Relaxed crystal structures

Sc2FeZn (P4/mmm), relaxed in r2SCAN:
{"group": "P4/mmm", "cell": {"a": 3.246, "c": 6.722}, "sites": [["Sc", "2g", 0, 0, 0.2378], ["Fe", "1c", 0.5, 0.5, 0], ["Zn", "1d", 0.5, 0.5, 0.5]]}

Sc3TiFe2Si4 (Cm), relaxed in r2SCAN:
{"group": "Cm", "cell": {"a": 9.75, "b": 3.94, "c": 9.405, "beta": 119}, "sites": [["Sc", "2a", 0.0017, 0, 0.3273], ["Sc", "2a", 1.0041, 0, 0.6775], ["Ti", "2a", 0.1843, 0, 0.107], ["Sc", "2a", 0.8196, 0, 0.9048], ["Fe", "2a", 0.2814, 0, 0.6331], ["Fe", "2a", 0.7283, 0, 0.3772], ["Si", "2a", 0.3553, 0, 0.4299], ["Si", "2a", 0.6491, 0, 0.5698], ["Si", "2a", 0.4974, 0, 0.1297], ["Si", "2a", 0.5205, 0, 0.8864]]}

Sc4FeCoSi4 (Cm), relaxed in r2SCAN:
{"group": "Cm", "cell": {"a": 9.842, "b": 3.972, "c": 9.439, "beta": 118.48}, "sites": [["Sc", "2a", 0.0017, 0, 0.3273], ["Sc", "2a", 0.9972, 0, 0.6697], ["Sc", "2a", 0.1874, 0, 0.1072], ["Sc", "2a", 0.8171, 0, 0.8934], ["Fe", "2a", 0.275, 0, 0.6297], ["Co", "2a", 0.7275, 0, 0.3694], ["Si", "2a", 0.354, 0, 0.4306], ["Si", "2a", 0.6445, 0, 0.5627], ["Si", "2a", 0.4925, 0, 0.125], ["Si", "2a", 0.5141, 0, 0.8781]]}

Sc3MgFe2Si4 (Cm), relaxed in r2SCAN:
{"group": "Cm", "cell": {"a": 9.853, "b": 4.005, "c": 9.44, "beta": 118.49}, "sites": [["Sc", "2a", 0.0017, 0, 0.3273], ["Sc", "2a", 0.9985, 0, 0.6756], ["Mg", "2a", 0.1906, 0, 0.1067], ["Sc", "2a", 0.8171, 0, 0.8989], ["Fe", "2a", 0.2709, 0, 0.6298], ["Fe", "2a", 0.7242, 0, 0.3725], ["Si", "2a", 0.3555, 0, 0.4379], ["Si", "2a", 0.6422, 0, 0.5661], ["Si", "2a", 0.4906, 0, 0.1233], ["Si", "2a", 0.5048, 0, 0.8741]]}

Sc4Fe2Si3B (Cm), relaxed in r2SCAN:
{"group": "Cm", "cell": {"a": 9.859, "b": 3.898, "c": 9.219, "beta": 118.43}, "sites": [["Sc", "2a", 0.0017, 0, 0.32], ["Sc", "2a", 1.0011, 0, 0.689], ["Sc", "2a", 0.1831, 0, 0.1178], ["Sc", "2a", 0.8219, 0, 0.9196], ["Fe", "2a", 0.2772, 0, 0.6423], ["Fe", "2a", 0.7205, 0, 0.3673], ["Si", "2a", 0.3611, 0, 0.4473], ["Si", "2a", 0.6444, 0, 0.5746], ["B", "2a", 0.5043, 0, 0.1301], ["Si", "2a", 0.5095, 0, 0.9016]]}

Sc3NbFe2Si4 (Cm), relaxed in r2SCAN:
{"group": "Cm", "cell": {"a": 9.778, "b": 3.889, "c": 9.465, "beta": 118.87}, "sites": [["Sc", "2a", 0.0017, 0, 0.3273], ["Sc", "2a", 0.0082, 0, 0.68], ["Nb", "2a", 0.1894, 0, 0.109], ["Sc", "2a", 0.8192, 0, 0.9047], ["Fe", "2a", 0.2878, 0, 0.6381], ["Fe", "2a", 0.7288, 0, 0.3737], ["Si", "2a", 0.3601, 0, 0.4324], ["Si", "2a", 0.6514, 0, 0.5714], ["Si", "2a", 0.4967, 0, 0.1289], ["Si", "2a", 0.5256, 0, 0.8894]]}

Sc3TiFe2Si4 (Cm), relaxed in PBE:
{"group": "Cm", "cell": {"a": 9.73, "b": 3.935, "c": 9.376, "beta": 119.15}, "sites": [["Sc", "2a", 0.0017, 0, 0.3273], ["Sc", "2a", 0.0102, 0, 0.6771], ["Ti", "2a", 0.1849, 0, 0.1105], ["Sc", "2a", 0.822, 0, 0.9008], ["Fe", "2a", 0.2837, 0, 0.6294], ["Fe", "2a", 0.7339, 0, 0.3749], ["Si", "2a", 0.3586, 0, 0.4295], ["Si", "2a", 0.6564, 0, 0.5699], ["Si", "2a", 0.4975, 0, 0.129], ["Si", "2a", 0.5217, 0, 0.8841]]}
